Relaxed structures from a DFT study of HNEt2 adsorbed on bare NiAl(110)

They can include metastable forms and reference structures, such as a clean host or a free molecule. Learned potentials proposed many of the starting structures, and made any amorphous part.

A slab (Al32C4H11NNi32), relaxed in r2SCAN+rVV10 with the first 32 atoms held:
80
Lattice="11.4299 0 0 -5.7149 8.0822 0 0 0 27" pbc="T T F"
Al 1.429 0 5
Al 4.286 0 5
Al 7.144 0 5
Al 10.001 0 5
Ni 0 2.021 5
Ni 2.857 2.021 5
Ni 5.715 2.021 5
Ni 8.572 2.021 5
Al -1.429 4.041 5
Al 1.429 4.041 5
Al 4.286 4.041 5
Al 7.144 4.041 5
Ni -2.857 6.062 5
Ni 0 6.062 5
Ni 2.857 6.062 5
Ni 5.715 6.062 5
Ni 0 0 7.021
Ni 2.857 0 7.021
Ni 5.715 0 7.021
Ni 8.572 0 7.021
Al -1.429 2.021 7.021
Al 1.429 2.021 7.021
Al 4.286 2.021 7.021
Al 7.144 2.021 7.021
Ni -2.857 4.041 7.021
Ni 0 4.041 7.021
Ni 2.857 4.041 7.021
Ni 5.715 4.041 7.021
Al -4.286 6.062 7.021
Al -1.429 6.062 7.021
Al 1.429 6.062 7.021
Al 4.286 6.062 7.021
Al 4.288 0.001 9.041
Al 9.998 0.003 9.044
Ni 0.001 2.021 9.005
Ni 2.856 2.017 9.007
Ni 5.72 2.018 9.007
Ni 8.569 2.022 9.013
Al -1.429 4.04 9.042
Al 1.425 4.043 9.031
Al 4.287 4.036 9.043
Al 7.147 4.045 9.03
Ni -2.854 6.062 9.008
Ni 0.001 6.062 9.008
Ni 2.879 6.06 9.043
Ni 5.688 6.061 9.048
Al -4.285 8.078 9.035
Al 1.429 8.079 9.035
Ni 2.861 0.005 10.945
Ni 5.717 0.005 10.945
Ni 8.569 0.001 10.942
Ni 0.003 4.038 10.946
Ni 2.849 4.039 10.928
Ni 5.726 4.044 10.928
Ni 8.572 4.038 10.946
Ni 5.714 8.077 10.935
Al -1.426 2.019 11.126
Al 1.426 2.017 11.127
Al 4.292 2.028 11.13
Al 7.14 2.024 11.136
Al -4.268 6.062 11.099
Al -1.426 6.062 11.132
Al 1.413 6.066 11.109
Al 4.267 6.069 11.395
H 5.275 5.234 13.442
H 3.167 4.222 13.488
N 4.457 5.85 13.487
H 5.58 7.599 13.587
H 8.821 0.101 13.686
C 3.386 5.066 14.151
H 2.485 5.682 14.172
C 4.873 7.072 14.237
C 3.709 7.976 14.575
H 9.805 0.847 14.946
H 5.414 6.776 15.14
H 3.059 7.552 15.343
H 4.674 3.972 15.498
C 3.76 4.569 15.534
H 2.963 3.932 15.92
H 3.91 5.383 16.245

A slab (Al32C4H11NNi32), relaxed in r2SCAN+rVV10 with the first 32 atoms held:
80
Lattice="11.4299 0 0 -5.7149 8.0822 0 0 0 27" pbc="T T F"
Al 1.429 0 5
Al 4.286 0 5
Al 7.144 0 5
Al 10.001 0 5
Ni 0 2.021 5
Ni 2.857 2.021 5
Ni 5.715 2.021 5
Ni 8.572 2.021 5
Al -1.429 4.041 5
Al 1.429 4.041 5
Al 4.286 4.041 5
Al 7.144 4.041 5
Ni -2.857 6.062 5
Ni 0 6.062 5
Ni 2.857 6.062 5
Ni 5.715 6.062 5
Ni 0 0 7.021
Ni 2.857 0 7.021
Ni 5.715 0 7.021
Ni 8.572 0 7.021
Al -1.429 2.021 7.021
Al 1.429 2.021 7.021
Al 4.286 2.021 7.021
Al 7.144 2.021 7.021
Ni -2.857 4.041 7.021
Ni 0 4.041 7.021
Ni 2.857 4.041 7.021
Ni 5.715 4.041 7.021
Al -4.286 6.062 7.021
Al -1.429 6.062 7.021
Al 1.429 6.062 7.021
Al 4.286 6.062 7.021
Al 4.287 0.003 9.04
Al 9.998 0.005 9.042
Ni 0 2.022 9.007
Ni 2.856 2.019 9.008
Ni 5.719 2.02 9.009
Ni 8.568 2.024 9.013
Al -1.43 4.041 9.043
Al 1.425 4.044 9.032
Al 4.287 4.038 9.044
Al 7.146 4.045 9.032
Ni -2.854 6.063 9.007
Ni -0.002 6.063 9.005
Ni 2.88 6.061 9.04
Ni 5.687 6.062 9.049
Al -4.285 8.079 9.035
Al 1.428 8.081 9.034
Ni 2.86 0.007 10.946
Ni 5.714 0.005 10.942
Ni 0 4.038 10.946
Ni 2.85 4.043 10.931
Ni 5.723 4.046 10.931
Ni 8.571 4.038 10.947
Ni 2.856 8.081 10.938
Ni 5.713 8.078 10.933
Al 1.427 2.02 11.128
Al 4.29 2.031 11.135
Al 7.141 2.022 11.14
Al 9.999 2.016 11.136
Al -4.267 6.061 11.095
Al -1.427 6.063 11.133
Al 1.413 6.064 11.091
Al 4.264 6.073 11.406
H 5.216 5.156 13.442
H 2.947 4.445 13.541
N 4.473 5.86 13.5
H 5.83 7.435 13.558
H 1.952 6.812 13.792
C 3.344 5.205 14.224
C 5.038 7.039 14.202
H 4.263 7.806 14.232
C 2.251 6.173 14.627
H 1.372 5.61 14.945
H 3.735 4.682 15.102
H 6.347 5.942 15.529
H 2.553 6.821 15.45
C 5.586 6.725 15.581
H -5.374 7.617 15.999
H 4.809 6.402 16.276

A slab (Al32C4H11NNi32), relaxed in r2SCAN+rVV10 with the first 32 atoms held:
80
Lattice="11.4299 0 0 -5.7149 8.0822 0 0 0 27" pbc="T T F"
Al 1.429 0 5
Al 4.286 0 5
Al 7.144 0 5
Al 10.001 0 5
Ni 0 2.021 5
Ni 2.857 2.021 5
Ni 5.715 2.021 5
Ni 8.572 2.021 5
Al -1.429 4.041 5
Al 1.429 4.041 5
Al 4.286 4.041 5
Al 7.144 4.041 5
Ni -2.857 6.062 5
Ni 0 6.062 5
Ni 2.857 6.062 5
Ni 5.715 6.062 5
Ni 0 0 7.021
Ni 2.857 0 7.021
Ni 5.715 0 7.021
Ni 8.572 0 7.021
Al -1.429 2.021 7.021
Al 1.429 2.021 7.021
Al 4.286 2.021 7.021
Al 7.144 2.021 7.021
Ni -2.857 4.041 7.021
Ni 0 4.041 7.021
Ni 2.857 4.041 7.021
Ni 5.715 4.041 7.021
Al -4.286 6.062 7.021
Al -1.429 6.062 7.021
Al 1.429 6.062 7.021
Al 4.286 6.062 7.021
Al 4.287 0.002 9.041
Al 9.999 0.003 9.044
Ni 0.001 2.021 9.006
Ni 2.855 2.018 9.006
Ni 5.72 2.018 9.009
Ni 8.567 2.021 9.012
Al -1.43 4.04 9.042
Al 1.425 4.044 9.032
Al 4.288 4.037 9.043
Al 7.147 4.045 9.031
Ni -2.855 6.063 9.008
Ni 0 6.062 9.009
Ni 2.879 6.06 9.043
Ni 5.69 6.061 9.048
Al -4.283 8.079 9.033
Al 1.427 8.079 9.034
Ni 0.007 0 10.931
Ni 2.859 0.007 10.946
Ni 5.714 0.007 10.946
Ni 8.567 -0.001 10.938
Ni 0.001 4.04 10.945
Ni 2.848 4.043 10.928
Ni 5.726 4.042 10.93
Ni 8.57 4.039 10.947
Al 1.428 2.021 11.128
Al 4.288 2.03 11.128
Al 7.143 2.022 11.141
Al 10 2.019 11.126
Al -4.266 6.064 11.101
Al -1.427 6.063 11.132
Al 1.414 6.071 11.109
Al 4.277 6.066 11.385
H 2.849 4.577 13.365
H 5.362 5.465 13.524
N 4.456 5.936 13.482
H 5.314 7.831 13.549
C 3.466 5.035 14.148
H 3.642 7.763 14.065
C 4.605 7.254 14.152
H 4.76 3.326 14.316
H 2.803 5.657 14.752
C 4.126 3.941 14.961
H 3.367 3.288 15.395
C 5.077 7.175 15.591
H 6.041 6.665 15.66
H 4.741 4.339 15.77
H 10.92 0.102 15.984
H 4.365 6.656 16.234

A slab (Al32C4H11NNi32), relaxed in r2SCAN+rVV10 with the first 32 atoms held:
80
Lattice="11.4299 0 0 -5.7149 8.0822 0 0 0 27" pbc="T T F"
Al 1.429 0 5
Al 4.286 0 5
Al 7.144 0 5
Al 10.001 0 5
Ni 0 2.021 5
Ni 2.857 2.021 5
Ni 5.715 2.021 5
Ni 8.572 2.021 5
Al -1.429 4.041 5
Al 1.429 4.041 5
Al 4.286 4.041 5
Al 7.144 4.041 5
Ni -2.857 6.062 5
Ni 0 6.062 5
Ni 2.857 6.062 5
Ni 5.715 6.062 5
Ni 0 0 7.021
Ni 2.857 0 7.021
Ni 5.715 0 7.021
Ni 8.572 0 7.021
Al -1.429 2.021 7.021
Al 1.429 2.021 7.021
Al 4.286 2.021 7.021
Al 7.144 2.021 7.021
Ni -2.857 4.041 7.021
Ni 0 4.041 7.021
Ni 2.857 4.041 7.021
Ni 5.715 4.041 7.021
Al -4.286 6.062 7.021
Al -1.429 6.062 7.021
Al 1.429 6.062 7.021
Al 4.286 6.062 7.021
Al 4.286 0 9.041
Al 10.003 0.004 9.042
Ni 0.004 2.023 9.011
Ni 2.853 2.019 9.007
Ni 5.716 2.018 9.006
Ni 8.572 2.022 9.007
Al -1.429 4.042 9.043
Al 1.428 4.046 9.035
Al 4.285 4.037 9.041
Al 7.146 4.044 9.031
Ni -2.858 6.063 9.008
Ni 0 6.061 9.009
Ni 2.883 6.062 9.044
Ni 5.689 6.061 9.044
Al -4.288 8.078 9.037
Al 1.429 8.079 9.034
Ni 2.856 0.005 10.946
Ni 5.716 0.003 10.943
Ni 11.427 0.002 10.941
Ni 0.001 4.039 10.948
Ni 2.859 4.046 10.934
Ni 5.717 4.043 10.927
Ni 8.568 4.041 10.944
Ni 2.861 8.077 10.935
Al 1.431 2.024 11.135
Al 4.285 2.023 11.125
Al 7.144 2.021 11.118
Al 9.999 2.021 11.127
Al -4.274 6.068 11.104
Al -1.43 6.063 11.132
Al 1.419 6.061 11.105
Al 4.296 6.069 11.426
H 5.337 4.141 13.344
N 4.275 5.943 13.549
H 2.528 8.071 13.559
H 3.335 5.574 13.704
H 5.037 7.891 13.678
C 5.223 4.933 14.093
H 6.197 5.421 14.181
C 4.389 7.243 14.278
C 3.041 7.885 14.506
H 8.878 0.762 15.012
H 2.399 7.25 15.124
H 4.891 7.065 15.233
H 3.814 3.806 15.269
C 4.757 4.34 15.408
H 5.493 3.624 15.775
H 4.613 5.099 16.18

A slab (Al32C4H11NNi32), relaxed in r2SCAN+rVV10 with the first 32 atoms held:
80
Lattice="11.4299 0 0 -5.7149 8.0822 0 0 0 27" pbc="T T F"
Al 1.429 0 5
Al 4.286 0 5
Al 7.144 0 5
Al 10.001 0 5
Ni 0 2.021 5
Ni 2.857 2.021 5
Ni 5.715 2.021 5
Ni 8.572 2.021 5
Al -1.429 4.041 5
Al 1.429 4.041 5
Al 4.286 4.041 5
Al 7.144 4.041 5
Ni -2.857 6.062 5
Ni 0 6.062 5
Ni 2.857 6.062 5
Ni 5.715 6.062 5
Ni 0 0 7.021
Ni 2.857 0 7.021
Ni 5.715 0 7.021
Ni 8.572 0 7.021
Al -1.429 2.021 7.021
Al 1.429 2.021 7.021
Al 4.286 2.021 7.021
Al 7.144 2.021 7.021
Ni -2.857 4.041 7.021
Ni 0 4.041 7.021
Ni 2.857 4.041 7.021
Ni 5.715 4.041 7.021
Al -4.286 6.062 7.021
Al -1.429 6.062 7.021
Al 1.429 6.062 7.021
Al 4.286 6.062 7.021
Ni 0 2.019 9.011
Ni 2.86 2.02 9.011
Ni 5.714 2.02 9.012
Ni 8.57 2.02 9.01
Al -1.43 4.041 9.041
Al 1.428 4.041 9.041
Al 4.288 4.041 9.039
Al 7.145 4.041 9.041
Ni -2.857 6.062 9.013
Ni -0.002 6.061 9.011
Ni 2.856 6.062 9.015
Ni 5.718 6.062 9.016
Al -4.29 8.081 9.05
Al -1.429 8.081 9.042
Al 1.432 8.081 9.049
Al 10.001 0 9.057
Ni 2.858 4.039 10.946
Ni 5.716 4.039 10.948
Ni -2.855 8.081 10.95
Ni -0.002 8.079 10.95
Ni 0 4.035 10.95
Ni 8.572 4.037 10.952
Ni -5.711 8.079 10.979
Ni 2.853 8.072 10.976
Al -1.433 2.03 11.112
Al 1.436 2.023 11.123
Al 4.288 2.019 11.144
Al 7.138 2.022 11.127
Al 4.289 6.044 11.12
Al -4.278 6.054 11.138
Al -1.43 6.058 11.142
Al 1.42 6.052 11.135
H 8.749 0.026 13.361
H 11.258 0.143 13.356
H 0.907 2.297 14.149
H 7.466 2.056 14.185
H 9.908 2.051 14.267
C 8.775 0.355 14.431
C -0.224 0.476 14.425
H 6.626 0.534 14.485
H 1.897 0.87 14.467
N 9.956 1.138 14.714
C 0.961 1.368 14.728
C 7.509 1.119 14.751
H 3.116 7.513 15.018
H 5.535 7.638 15.018
H 7.464 1.369 15.812
H 0.985 1.636 15.785

A slab (Al32C4H11NNi32), relaxed in rev-vdW-DF2 with the first 32 atoms held:
80
Lattice="11.5225 0 0 -5.7612 8.1476 0 0 0 27.2187" pbc="T T F"
Al 1.441 0 5.04
Al 4.321 0 5.04
Al 7.202 0 5.04
Al 10.082 0 5.04
Ni 0 2.037 5.04
Ni 2.88 2.037 5.04
Ni 5.761 2.037 5.04
Ni 8.641 2.037 5.04
Al -1.441 4.074 5.04
Al 1.441 4.074 5.04
Al 4.321 4.074 5.04
Al 7.202 4.074 5.04
Ni -2.88 6.111 5.04
Ni 0 6.111 5.04
Ni 2.88 6.111 5.04
Ni 5.761 6.111 5.04
Ni 0 0 7.078
Ni 2.88 0 7.078
Ni 5.761 0 7.078
Ni 8.641 0 7.078
Al -1.441 2.037 7.078
Al 1.441 2.037 7.078
Al 4.321 2.037 7.078
Al 7.202 2.037 7.078
Ni -2.88 4.074 7.078
Ni 0 4.074 7.078
Ni 2.88 4.074 7.078
Ni 5.761 4.074 7.078
Al -4.321 6.111 7.078
Al -1.441 6.111 7.078
Al 1.441 6.111 7.078
Al 4.321 6.111 7.078
Al 4.323 0.002 9.117
Al 10.079 0.001 9.118
Ni 0 2.036 9.074
Ni 2.88 2.036 9.076
Ni 5.765 2.036 9.077
Ni 8.638 2.037 9.082
Al -1.441 4.073 9.118
Al 1.435 4.076 9.107
Al 4.323 4.073 9.118
Al 7.206 4.077 9.107
Ni -2.877 6.112 9.078
Ni 0 6.112 9.079
Ni 2.898 6.109 9.108
Ni 5.739 6.111 9.114
Al -4.318 8.145 9.111
Al 1.439 8.146 9.111
Ni 2.885 0.006 11.04
Ni 5.762 0.006 11.04
Ni 8.639 0.002 11.033
Ni -2.88 4.072 11.041
Ni 0.001 4.072 11.04
Ni 2.874 4.071 11.017
Ni 5.771 4.078 11.022
Ni 5.76 8.144 11.024
Al -1.438 2.035 11.226
Al 1.438 2.034 11.227
Al 4.326 2.047 11.232
Al 7.198 2.042 11.236
Al -4.306 6.112 11.198
Al -1.438 6.112 11.234
Al 1.428 6.117 11.207
Al 4.299 6.122 11.491
H 5.31 5.255 13.54
H 3.162 4.288 13.576
N 4.496 5.891 13.601
H 5.666 7.621 13.695
H 8.962 0.131 13.787
C 3.406 5.121 14.259
H 2.512 5.762 14.294
C 4.939 7.109 14.35
C 3.795 8.048 14.686
H 9.965 0.847 15.068
H 5.479 6.803 15.263
H 3.122 7.638 15.452
H 4.67 3.953 15.585
C 3.77 4.586 15.636
H 2.947 3.964 16.018
H 3.952 5.387 16.367

A slab (Al32C4H11NNi32), relaxed in vdW-DF2 with the first 32 atoms held:
80
Lattice="11.7522 0 0 -5.8761 8.3101 0 0 0 27.7614" pbc="T T F"
Al 1.469 0 5.141
Al 4.407 0 5.141
Al 7.346 0 5.141
Al 10.283 0 5.141
Ni 0 2.078 5.141
Ni 2.938 2.078 5.141
Ni 5.876 2.078 5.141
Ni 8.814 2.078 5.141
Al -1.469 4.155 5.141
Al 1.469 4.155 5.141
Al 4.407 4.155 5.141
Al 7.346 4.155 5.141
Ni -2.938 6.233 5.141
Ni 0 6.233 5.141
Ni 2.938 6.233 5.141
Ni 5.876 6.233 5.141
Ni 0 0 7.219
Ni 2.938 0 7.219
Ni 5.876 0 7.219
Ni 8.814 0 7.219
Al -1.469 2.078 7.219
Al 1.469 2.078 7.219
Al 4.407 2.078 7.219
Al 7.346 2.078 7.219
Ni -2.938 4.155 7.219
Ni 0 4.155 7.219
Ni 2.938 4.155 7.219
Ni 5.876 4.155 7.219
Al -4.407 6.233 7.219
Al -1.469 6.233 7.219
Al 1.469 6.233 7.219
Al 4.407 6.233 7.219
Ni -0.001 2.076 9.247
Ni 2.938 2.077 9.249
Ni 5.879 2.077 9.25
Al 4.409 0.001 9.313
Ni 8.812 2.076 9.255
Al -1.47 4.156 9.313
Al 1.466 4.156 9.305
Al 4.41 4.158 9.307
Al 7.346 4.157 9.306
Ni -2.938 6.234 9.251
Ni 0.003 6.233 9.252
Ni 2.947 6.23 9.257
Ni 5.862 6.234 9.263
Al -4.407 8.308 9.309
Al 1.47 8.309 9.309
Al 4.403 8.306 9.307
Ni 2.939 0.005 11.281
Ni 5.88 0.004 11.281
Ni 0.004 4.154 11.281
Ni 2.953 4.161 11.259
Ni 5.865 4.167 11.268
Ni 8.812 4.154 11.282
Ni 2.955 8.303 11.278
Ni 5.854 8.297 11.269
Al -4.404 6.234 11.427
Al 1.468 6.237 11.436
Al -1.466 2.079 11.459
Al 1.467 2.075 11.455
Al 4.411 2.083 11.465
Al 7.342 2.082 11.462
Al -1.467 6.234 11.469
Al 4.382 6.243 11.824
H 3.274 4.387 14.006
H 5.408 5.408 13.961
N 4.586 6.022 14.006
H 5.745 7.769 14.136
H 9.155 0.137 14.207
C 3.499 5.218 14.679
H 2.604 5.84 14.723
C 5.017 7.26 14.773
C 3.858 8.206 15.101
H 10.14 0.83 15.498
H 5.535 6.956 15.687
H 3.182 7.79 15.851
H 4.785 4.072 16.014
C 3.877 4.68 16.066
H 3.071 4.043 16.439
H 4.037 5.477 16.795
